Relaxed structures: amorphous Si73H27 at 2.068 g/cm³

A learned potential made each cell by melting and quenching, and DFT then relaxed it at 0 K.

A cell of the glass, at a fixed density (H34Si91), relaxed in r2SCAN+rVV10:
125
Lattice="12.7644 0 0 0 12.7644 0 0 0 12.7644" pbc="T T T"
Si 1.414 8.419 0.123
Si 2.253 12.11 0.142
Si 10.657 3.785 0.198
Si 6.28 3.915 0.194
H 8.877 10.054 0.215
H 10.953 8.999 0.297
Si 1.352 1.509 0.457
Si 7.301 1.871 0.566
H 0.104 5.91 0.794
Si 8.273 7.345 0.798
Si 4.448 6.847 0.913
Si 11.392 5.941 0.978
Si 2.118 6.39 1.038
Si 4.427 11.779 1.049
Si 6.173 8.483 1.097
Si 1.663 10.264 1.479
Si 9.176 2.772 1.738
Si 5.8 0.637 1.885
H 9.728 9.465 1.892
Si 11.002 12.128 1.94
Si 5.632 5.194 1.96
H 0.27 3.605 2.245
H 0.369 10.269 2.189
H 12.464 12.067 2.245
Si 0.272 2.113 2.442
H 8.139 11.486 2.379
Si 10.756 1.452 2.829
Si 3.618 10.354 2.799
Si 8.878 7.289 3.038
Si 10.124 10.234 3.1
Si 2.127 5.435 3.223
Si 11.198 6.789 3.161
Si 5.291 8.671 3.242
Si 4.107 4.186 3.33
Si 7.075 12.012 3.296
Si 4.801 1.988 3.442
Si 7.23 5.824 3.562
H 1.746 8.469 3.647
Si 8.345 3.841 3.684
Si 11.776 8.921 4.073
H 0.344 9.553 4.083
Si 1.245 1.764 4.5
Si 2.333 7.405 4.485
Si 8.512 9.094 4.488
Si 6.442 10.138 4.535
Si 6.807 2.422 4.581
H 3.728 7.864 4.715
Si 11.773 5.273 4.8
Si 3.307 11.417 4.91
Si 10.225 0.679 4.976
Si 3.375 0.979 4.961
Si 0.993 4.039 4.971
Si 5.712 6.91 4.966
Si 7.864 0.485 5.122
H 10.932 12.143 5.205
H 0.302 0.947 5.319
Si 9.858 4.178 5.44
Si 4.587 4.911 5.484
H 2.021 10.96 5.533
H 9.291 10.833 6.165
Si 5.098 10.834 6.331
Si 11.305 8.564 6.359
Si 10.639 2.315 6.499
Si 5.946 3.265 6.504
Si 9.106 7.896 6.496
Si 2.507 4.895 6.559
Si 12.317 6.55 6.665
Si 1.749 7.048 6.672
Si 4.186 1.784 7.025
Si 12.692 3.191 7.062
Si 9.095 5.576 7.13
Si 6.719 12.437 7.084
Si 5.914 7.668 7.224
H 11.787 9.673 7.235
Si 8.495 11.019 7.427
H 0.805 2.098 7.557
Si 7.424 4.205 8.022
Si 7.755 8.934 8.004
Si 4.411 9.229 8.001
Si 2.951 3.359 8.195
Si 12.354 5.051 8.44
Si 10.082 1.638 8.615
Si 2.386 8.14 8.604
H 3.225 11.938 8.557
Si 6.067 5.872 8.741
H 11.31 11.536 8.911
Si 9.923 12.093 8.92
Si 3.891 0.464 8.96
H 1.285 9.027 9.092
Si 10.313 5.725 9.243
H 0.79 5.328 9.278
H 5.043 9.703 9.27
Si 6.14 0.015 9.397
H 11.356 1.888 9.353
Si 4.303 4.645 9.54
H 0.942 1.171 9.64
Si 8.407 2.864 9.696
H 11.262 8.877 9.707
H 6.325 11.341 9.777
Si 2.226 1.896 9.876
Si 2.868 6.346 10.165
Si 10.322 7.845 10.242
Si 8.13 8.677 10.263
Si 6.701 6.902 10.71
H 12.232 2.359 10.817
Si 7.337 1.27 10.996
Si 9.47 4.447 11.022
Si 9.072 12.409 11.061
Si 4.91 3.143 11.279
H 5.13 10.237 11.277
Si 4.528 7.295 11.43
H 4.216 8.736 11.388
H 2.197 11.79 11.444
H 0.237 5.101 11.557
H 2.241 8.614 11.674
H 11.989 11.658 11.724
Si 1.708 5.144 11.824
Si 8.059 10.485 11.813
Si 2.646 2.979 11.911
Si 12.04 1.954 12.235
Si 7.771 5.495 12.191
H 0.028 8.339 12.362
Si 10.999 12.584 12.373
Si 10.377 7.716 12.567
Si 5.854 10.413 12.559

A cell of the glass, at a fixed density (H34Si92), relaxed in r2SCAN+rVV10:
126
Lattice="12.8104 0 0 0 12.8104 0 0 0 12.8104" pbc="T T T"
Si 1.985 1.004 0.137
Si 11.716 3.291 0.179
Si 2.692 4.62 0.166
Si 3.114 10.167 0.496
Si 10.864 12.738 0.47
H 8.644 7.475 0.675
Si 12.644 1.373 1.002
Si 3.41 2.57 1.143
Si 9.581 8.576 1.076
Si 5.654 1.677 1.213
H 5.886 4.042 1.219
Si 0.958 10.316 1.426
Si 9.832 3.766 1.521
Si 5.95 12.162 1.459
H 11.458 6.048 1.636
Si 4.856 6.915 1.728
H 7.552 5.626 1.802
Si 2.597 6.302 1.896
Si 6.204 5.121 2.186
Si 11.408 7.432 2.167
Si 0.893 8.071 2.234
H 9.762 5.03 2.305
H 11.648 10.182 2.33
Si 4.632 10.346 2.28
H 6.342 2.225 2.434
Si 9.911 12.774 2.61
Si 8.672 9.778 2.902
Si 7.746 11.951 2.979
Si 0.599 1.415 3.189
Si 10.026 2.183 3.2
H 12.325 4.099 3.204
Si 1.178 11.914 3.337
Si 2.631 2.676 3.394
Si 5.338 8.403 3.424
Si 10.732 10.73 3.387
H 10.916 7.358 3.581
H 8.136 6.845 3.843
Si 3.081 10.809 3.944
Si 2.467 5.045 3.963
H 4.85 0.454 4.143
Si 7.568 8.185 4.166
Si 0.216 4.806 4.323
Si 1.674 8.794 4.332
Si 6.369 4.752 4.479
H 12.27 6.049 4.632
H 7.831 4.781 4.735
H 11.377 10.293 4.652
Si 4.045 1.484 4.878
H 5.861 6.029 5.067
Si 3.739 8.077 5.229
Si 9.258 2.681 5.31
Si 7.565 12.297 5.316
Si 12.618 1.393 5.4
H 9.611 4.092 5.62
Si 0.588 11.999 5.67
Si 5.48 3.048 5.792
H 10.088 6.67 6.044
Si 12.749 8.774 6.036
Si 3.975 10.281 6.042
Si 3.199 5.987 6.168
Si 7.362 1.734 6.279
Si 0.374 3.519 6.26
Si 10.609 1.168 6.419
Si 7.319 8.663 6.421
Si 6.227 10.73 6.41
Si 9.584 11.88 6.505
Si 11.699 10.778 6.652
Si 11.302 7.033 6.838
H 6.404 7.658 7.041
Si 3.369 0.818 7.055
H 8.584 8.719 7.207
Si 2.344 11.522 7.17
H 7.824 5.313 7.254
Si 4.157 4.199 7.433
Si 2.211 2.819 7.539
H 10.057 4.546 7.788
Si 12.495 5.206 7.814
Si 1.673 6.495 7.966
Si 0.664 8.627 8.228
Si 8.645 4.58 8.261
Si 7.934 2.35 8.523
Si 11.543 1.065 8.551
Si 6.459 11.54 8.554
Si 8.764 11.855 8.719
Si 4.993 0.523 8.808
Si 11.159 8.267 8.826
Si 11.834 11.571 8.875
Si 0.586 2.393 9.241
Si 2.076 10.317 9.217
Si 3.972 8.914 9.327
H 6.373 5.208 9.388
H 8.643 5.352 9.53
H 6.678 7.312 9.499
H 6.009 10.454 9.47
Si 5.189 4.322 9.577
Si 10.069 10.217 9.703
Si 9.534 1.185 9.787
Si 6.116 2.222 9.987
Si 12.287 4.317 10.013
Si 2.758 6.89 10.013
Si 3.445 12.432 10.261
Si 0.587 11.575 10.59
Si 1.582 0.904 10.687
Si 7.137 7.747 10.843
H 7.304 9.215 10.784
H 1.548 7.16 10.863
Si 10.403 3.219 10.997
Si 11.328 7.465 10.989
H 8.462 7.137 11.113
H 6.4 11.456 11.229
Si 4.088 5.469 11.283
H 12.777 7.425 11.267
H 10.629 6.236 11.469
Si 3.897 8.855 11.559
Si 10.528 9.43 11.92
Si 8.885 0.406 11.969
Si 0.482 4.771 12.142
H 7.825 5.211 12.079
Si 7.138 2.063 12.181
Si 8.546 3.924 12.324
Si 5.349 7.198 12.277
Si 7.279 11.519 12.431
Si 12.214 10.898 12.534
Si 3.7 12.247 12.536
H 0.166 6.117 12.676
H 7.781 10.149 12.705

A cell of the glass, at a fixed density (H34Si92), relaxed in r2SCAN+rVV10:
126
Lattice="12.8104 0 0 0 12.8104 0 0 0 12.8104" pbc="T T T"
Si 4.948 3.618 0.079
Si 2.489 4.326 0.057
Si 5.627 8.422 0.166
Si 11.508 12.167 0.229
Si 11.448 2.927 0.27
Si 11.366 8.48 0.315
Si 8.033 1.711 0.449
Si 4.822 12.115 0.42
Si 8.671 5.565 0.527
Si 9.16 12.473 0.515
H 8.6 6.996 0.923
Si 3.819 7.385 1.126
Si 6.661 4.599 1.475
Si 10.655 4.682 1.571
H 0.224 6.856 1.603
Si 11.448 1.147 1.784
H 11.488 8.521 1.8
Si 2.389 0.565 2.116
Si 8.625 9.351 2.089
H 0.714 10.769 2.073
Si 1.49 4.115 2.15
Si 6.362 9.094 2.236
Si 12.599 5.699 2.406
Si 0.66 1.994 2.529
Si 7.729 2.785 2.532
Si 4.985 5.805 2.518
H 1.231 8.49 2.466
Si 5.161 11.077 2.507
Si 8.965 11.588 2.632
Si 2.625 8.228 2.925
H 9.362 8.413 2.974
Si 1.444 11.522 3.138
Si 3.95 1.893 3.399
H 5.944 8.263 3.388
Si 9.736 3.71 3.462
Si 3.377 4.425 3.524
H 7.829 6.263 3.544
Si 6.901 12.096 3.65
Si 3.308 10.286 3.72
H 5.383 6.51 3.779
Si 6.295 1.544 3.911
H 10.109 6.77 4.11
Si 9.012 5.78 4.314
Si 10.469 11.751 4.437
Si 2.465 6.524 4.528
Si 0.13 6.459 4.574
H 12.323 7.81 4.678
Si 0.354 1.689 4.82
Si 12.755 12.169 4.802
H 6.991 11.239 4.872
H 10.304 10.366 5.019
Si 11.291 3.14 5.183
Si 2.658 1.712 5.533
H 6.193 8.272 5.511
H 8.033 0.492 5.56
Si 4.234 3.542 5.65
H 0.051 9.251 5.568
Si 3.789 10.408 5.97
Si 9.38 0.19 6.122
Si 6.286 2.448 6.107
Si 12.147 5.055 6.228
H 6.405 12.129 6.315
Si 0.146 10.461 6.435
Si 8.542 5.735 6.578
Si 3.435 7.087 6.561
Si 5.218 8.66 6.569
Si 3.543 12.644 6.648
Si 10.001 2.3 6.883
H 7.478 6.709 6.957
Si 5.755 0.4 7.094
H 8.463 10.226 7.165
Si 8.028 3.585 7.345
Si 4.333 5.09 7.443
H 10.871 7.692 7.42
H 5.82 4.973 7.457
Si 10.594 6.227 7.59
Si 2.149 10.12 7.616
Si 2.823 3.113 7.7
Si 9.244 11.355 7.746
Si 1.01 4.651 7.843
H 0.562 7.753 7.923
Si 11.449 10.792 8.121
Si 1.763 6.915 8.208
Si 2.111 12.504 8.522
Si 11.466 1.985 8.627
Si 6.147 8.86 8.706
H 7.626 9 8.687
Si 12.592 12.728 8.726
H 7.052 5.933 9.035
Si 6.296 12.725 9.261
Si 7.48 4.589 9.509
H 5.869 7.631 9.49
Si 2.944 1.564 9.623
Si 12.563 3.826 9.64
Si 5.147 10.704 9.748
Si 3.903 5.033 9.753
Si 11.015 5.571 9.832
H 12.776 8.473 9.762
Si 2.763 10.639 9.845
Si 8.543 12.231 9.786
H 2.674 4.216 10.049
Si 11.694 9.464 10.014
H 10.422 8.683 10.137
Si 2.936 7.084 10.243
H 3.894 8.216 10.199
Si 10.101 1.154 10.285
Si 5.157 1.508 10.447
H 11.838 6.624 10.484
Si 5.617 3.786 10.626
Si 12.175 0.239 10.998
Si 9.127 4.948 11.085
Si 1.435 1.291 11.392
Si 9.512 2.776 11.792
Si 0.614 3.376 11.816
H 8.497 7.995 11.844
Si 8.219 11.004 11.787
Si 5.896 10.5 11.921
Si 2.008 10.249 12.11
Si 12.46 10.228 12.101
H 6.383 7.319 12.301
Si 2.284 6.587 12.408
H 0.867 6.978 12.6
H 11.528 7.078 12.643
Si 9.173 9.064 12.625
Si 5.714 1.377 12.722
Si 2.549 12.492 12.746

A cell of the glass, at a fixed density (H34Si92), relaxed in r2SCAN+rVV10:
126
Lattice="12.8104 0 0 0 12.8104 0 0 0 12.8104" pbc="T T T"
Si 0.406 2.89 0.043
Si 3.82 1.938 0.095
Si 5.948 4.636 0.125
Si 10.515 9.14 0.132
Si 4.953 9.387 0.2
Si 1.759 9.551 0.16
Si 1.625 11.881 0.221
Si 11.183 0.267 0.475
Si 10.791 5.509 0.708
Si 5.966 2.492 1
Si 3.747 5.819 1.389
Si 7.09 6.277 1.385
Si 5.233 7.602 1.578
Si 1.513 6.425 1.705
Si 4.531 11.152 1.666
Si 2.865 2.343 2.245
H 9.348 2.772 2.302
Si 1.916 8.571 2.349
Si 7.992 11.953 2.309
Si 0.787 11.58 2.357
Si 0.663 3.052 2.531
Si 10.461 9.163 2.546
H 7.631 0.548 2.689
Si 11.676 12.791 2.727
Si 10.98 5.364 3.033
Si 12.723 9.514 2.953
Si 4.041 4.205 3.096
Si 6.204 10.805 3.227
Si 6.043 3.067 3.286
Si 2.89 11.292 3.303
Si 0.476 5.272 3.362
Si 9.935 11.38 3.426
Si 9.721 3.439 3.592
Si 7.729 6.312 3.643
Si 5.219 8.732 3.592
Si 3.52 0.652 3.763
Si 9.862 7.257 3.809
Si 12.699 1.491 4.197
H 10.461 2.424 4.389
Si 3.055 9.189 4.35
Si 7.7 4.162 4.505
H 5.876 11.408 4.551
Si 5.474 1.369 4.754
H 6.621 0.449 4.895
Si 6.348 7.489 5.098
Si 3.322 4.924 5.232
Si 12.528 9.693 5.272
H 8.482 0.549 5.433
Si 1.975 1.159 5.377
Si 1.31 6.084 5.431
H 11.618 4.145 5.505
H 12.325 8.248 5.607
H 11.179 10.264 5.555
Si 9.553 12.336 5.592
H 12.49 12.208 5.907
H 7.091 8.4 6.016
Si 11.609 0.603 6.07
Si 9.807 7.513 6.144
Si 5.104 5.995 6.365
Si 2.874 3.007 6.507
Si 12.458 4.837 6.535
H 8.68 6.598 6.525
H 9.393 8.887 6.548
H 3.936 11.866 6.558
Si 6.622 4.219 6.656
H 9.132 11.393 6.666
Si 5.138 2.404 6.83
Si 2.053 8.028 6.821
Si 1.188 10.309 6.978
Si 2.553 12.273 6.964
H 9.733 3.268 7.455
Si 11.378 6.646 7.608
Si 0.976 3.406 7.829
H 7.564 4.364 7.802
H 4.957 8.729 7.785
Si 4.108 7.497 7.908
H 5.51 1.556 7.991
Si 12.345 1.599 8.073
H 5.38 12.514 8.075
H 11.009 10.825 8.24
Si 0.614 7.151 8.549
H 6.158 10.342 8.557
Si 10.483 2.804 8.663
H 3.202 4.814 8.741
Si 12.422 10.801 8.725
H 8.691 6.082 9.072
H 7.14 8.345 9.154
Si 5.818 11.641 9.189
Si 2.538 0.101 9.313
H 5.434 4.161 9.265
H 8.69 10.202 9.385
Si 0.622 4.952 9.55
Si 10.078 6.386 9.526
H 9.238 12.8 9.502
Si 0.239 0.063 9.698
Si 4.031 4.122 9.765
H 7.021 12.27 9.788
Si 0.257 8.968 9.939
Si 9.303 1.393 10.006
H 1.687 9.492 10.034
Si 11.19 4.469 10.108
H 6.97 5.517 10.093
Si 7.902 9.174 10.121
H 5.065 1.569 10.304
Si 7.19 2.313 10.299
Si 4.176 7.354 10.329
Si 3.587 1.964 10.46
H 5.652 7.436 10.577
Si 3.94 11.468 10.606
H 10.443 11.366 10.825
Si 7.433 4.533 11.113
Si 9.404 7.85 11.29
Si 3.375 9.305 11.31
Si 1.42 4.781 11.722
Si 3.704 5.439 11.688
Si 6.741 10.19 11.851
Si 0.247 0.63 11.995
Si 12.632 8.612 12.17
Si 9.744 1.77 12.296
Si 11.085 3.621 12.267
Si 10.114 11.306 12.278
Si 7.471 1.423 12.44
Si 8.712 6.04 12.539
Si 0.036 6.393 12.744
Si 7.909 11.919 12.771
Si 3.859 12.478 12.756

A cell of the glass, at a fixed density (H34Si92), relaxed in r2SCAN+rVV10:
126
Lattice="12.8104 0 0 0 12.8104 0 0 0 12.8104" pbc="T T T"
Si 12.586 5.191 0.148
Si 8.291 5.365 0.062
Si 5.941 8.21 0.19
Si 8.637 10.55 0.235
Si 7.399 1.825 0.424
H 2.409 2.27 0.439
Si 5.333 2.958 0.364
H 1.034 8.561 0.617
Si 10.558 9.337 0.642
Si 9.172 3.334 0.73
H 2.931 4.821 0.722
H 1.802 11.484 0.94
H 10.315 7.925 1.089
H 11.872 0.539 1.181
Si 4.184 9.084 1.358
H 12.441 5.682 1.537
Si 7.231 6.808 1.522
Si 4.773 11.299 1.53
H 12.603 11.523 1.58
Si 7.065 11.109 1.918
H 10.229 12.412 2.046
H 9.507 3.236 2.167
Si 11.974 10.324 2.164
Si 7.389 0.533 2.377
H 8.407 7.624 2.44
H 1.625 8.069 2.357
H 0.173 9.281 2.404
H 3.073 2.507 2.569
Si 4.533 2.812 2.643
H 11.604 2.675 3.134
H 2.654 0.179 3.216
Si 9.508 0.239 3.185
H 7.592 3.694 3.159
H 1.63 4.778 3.221
H 9.549 5.175 3.345
H 12.418 6.106 3.305
Si 5.883 6.264 3.342
Si 4.358 8.034 3.403
H 1.458 10.849 3.388
H 11.357 10.698 3.461
Si 3.933 12.289 3.539
Si 5.601 1.045 3.81
Si 2.063 7.863 3.762
H 11.731 8.282 3.83
Si 10.412 2.216 3.918
Si 8.872 3.956 3.9
Si 0.915 5.854 3.963
Si 8.496 8.166 4.015
Si 7.341 10.191 4.07
Si 4.841 4.437 4.254
H 0.386 0.763 4.579
Si 1.647 10.028 4.624
H 3.595 5.118 4.707
Si 10.644 8.249 4.843
Si 5.278 9.431 5.025
Si 9.025 11.645 4.967
Si 7.269 6.607 5.183
H 3.317 1.598 5.411
Si 3.599 10.952 5.503
H 2.447 3.791 5.616
Si 0.338 1.395 5.939
H 11.128 3.869 6.021
Si 8.114 4.592 5.975
Si 10.621 10.274 6.026
Si 6.07 1.294 6.149
Si 11.037 2.383 6.111
Si 2.387 2.446 6.231
Si 6.009 3.625 6.188
Si 0.381 5.552 6.151
Si 0.135 10.508 6.302
Si 11.133 6.641 6.409
Si 5.714 7.662 6.499
Si 8.014 0.145 6.628
H 0.339 4.152 6.616
Si 0.233 12.521 7.5
Si 9.692 5.235 7.551
Si 1.738 6.676 7.642
Si 9.557 1.492 7.748
Si 4.095 6.392 7.734
Si 0.817 8.845 7.827
Si 3.564 11.461 7.889
Si 6.621 9.129 7.979
Si 7.716 11.152 8.075
Si 4.806 0.633 8.152
H 12.212 3.023 8.168
Si 4.95 4.237 8.183
Si 9.981 10.761 8.252
Si 3.378 2.48 8.355
Si 11.686 7.723 8.358
Si 11.068 12.786 8.709
Si 11.533 4.221 8.754
H 1.486 9.395 9.042
Si 4.692 9.815 9.11
Si 1.723 12.214 9.232
Si 0.143 5.989 9.343
Si 8.301 6.024 9.274
Si 8.489 2.511 9.65
Si 6.821 4.221 9.639
Si 10.216 8.975 9.619
Si 4.2 7.63 9.679
Si 7.991 8.246 9.663
Si 6.487 10.945 10.094
Si 2.225 1.614 10.181
H 0.896 2.278 10.378
Si 5.599 0.186 10.462
Si 10.323 3.645 10.581
Si 0.31 11.054 10.892
Si 11.381 12.643 11.032
Si 7.749 0.866 11.149
Si 9.721 5.847 11.088
Si 9.211 11.855 11.235
H 2.298 4.036 11.329
Si 11.926 6.737 11.344
Si 2.654 7.06 11.336
Si 11.711 9.107 11.399
Si 4.984 6.659 11.626
Si 7.315 9.374 11.598
Si 6.218 4.71 11.867
Si 3.434 1.787 12.282
Si 2.123 11.09 12.335
Si 4.095 12.393 12.304
Si 2.032 5.073 12.363
Si 11.302 3.243 12.59
H 0.919 1.166 12.662
Si 12.252 1.168 12.707
Si 2.356 8.825 12.784

A cell of the glass, at a fixed density (H34Si92), relaxed in r2SCAN+rVV10:
126
Lattice="12.8104 0 0 0 12.8104 0 0 0 12.8104" pbc="T T T"
Si 10.361 1.333 0.151
Si 4.57 2.582 0.181
Si 8.655 2.899 0.263
Si 2.486 1.36 0.435
Si 12.58 3.81 0.376
Si 6.893 6.044 0.425
Si 11.022 7.511 0.478
Si 7.134 12.302 0.549
Si 12.62 11.076 0.634
Si 7.229 8.351 0.723
Si 2.327 8.49 0.944
Si 9.384 12.175 0.93
Si 0.026 8.841 1.217
Si 1.441 5.05 1.485
Si 11.803 2.147 1.83
Si 5.269 12.009 1.883
Si 10.481 6.01 2.084
Si 9.039 4.082 2.246
Si 5.094 3.33 2.304
Si 1.083 1.241 2.423
Si 6.852 4.855 2.467
H 10.153 11.501 2.556
H 12.517 8.955 2.676
Si 0.454 11.815 2.765
Si 7.442 9.108 2.908
H 8.365 10.282 2.869
Si 3.076 4.338 3.044
Si 3.354 8.679 3
Si 12.641 5.858 3.066
Si 5.568 1.151 3.252
H 9.698 6.965 3.326
Si 5.316 10.03 3.297
H 8.391 12.622 3.385
Si 10.436 2.9 3.676
H 0.041 7.171 3.739
Si 11.118 11.671 3.793
Si 1.934 10.353 3.886
Si 3.249 6.507 4.046
Si 2.099 2.478 4.155
H 10.735 0.216 4.278
Si 8.532 7.501 4.269
Si 7.592 0.601 4.37
Si 7.034 5.763 4.598
Si 3.819 1.012 4.737
Si 11.787 4.46 4.692
H 2.003 6.564 4.846
H 0.965 9.647 4.756
Si 3.121 11.707 5.349
Si 8.974 2.169 5.406
H 10.872 5.395 5.433
Si 5.062 6.638 5.427
H 12.188 9.431 5.448
Si 10.9 10.151 5.6
Si 5.221 10.701 5.559
H 12.634 3.778 5.688
Si 7.761 4.076 6.102
H 3.43 8.697 6.074
Si 9.543 8.323 6.197
H 1.34 8.712 6.241
Si 6.91 12.192 6.23
Si 1.835 2.741 6.48
H 2.21 11.88 6.521
H 11.086 0.161 6.6
Si 4.923 8.651 6.555
H 1.378 6.327 6.659
H 7.483 6.562 6.684
H 1.541 4.148 6.841
H 6.19 0.51 6.905
Si 4.025 1.937 6.856
H 0.804 1.85 7.09
Si 0.893 7.643 7.156
Si 7.416 7.974 7.247
Si 5.736 3.467 7.255
Si 4.59 5.457 7.349
Si 11.398 7.42 7.337
Si 10.822 11.704 7.341
H 12.307 4.319 7.639
H 3.137 5.29 7.594
Si 9.697 2.116 7.754
H 11.172 1.939 7.906
Si 8.546 11.728 7.901
H 4.072 0.964 7.986
Si 9.198 4.35 7.994
H 5.489 11.479 8.111
Si 11.319 5.275 8.2
H 3.145 11.74 8.213
H 5.118 6.176 8.546
Si 4.227 8.765 8.815
H 2.141 3.377 8.893
Si 4.288 11.156 8.941
H 6.611 9.662 8.969
H 0.416 12.726 9.127
Si 2.091 7.908 9.152
Si 8.685 0.714 9.379
Si 7.446 7.086 9.436
Si 11.959 11.98 9.391
Si 6.091 3.385 9.547
Si 11.224 8.214 9.516
Si 7.853 10.27 9.549
H 1.961 10.979 9.659
Si 7.876 4.848 9.795
Si 6.636 1.316 10.338
Si 2.221 3.91 10.284
Si 12.004 6.143 10.287
Si 9.078 8.436 10.261
Si 5.458 7.708 10.482
Si 1.694 9.774 10.494
Si 1.543 6.135 10.587
Si 12.18 9.996 10.581
Si 4.949 12.501 10.733
Si 10.384 0.089 10.932
H 0.201 1.518 10.905
Si 4.413 3.921 11.063
Si 6.711 11.141 11.391
Si 1.028 2.465 11.708
Si 8.679 4.918 11.96
Si 4.808 6.003 11.98
Si 5.559 9.298 12.14
Si 11.023 5.383 12.231
Si 3.242 10.004 12.306
Si 10.594 10.794 12.305
Si 9.302 8.814 12.501
H 0.814 11.581 12.459
Si 6.713 1.655 12.639
Si 2.566 6.444 12.724
Si 3.745 12.244 12.805
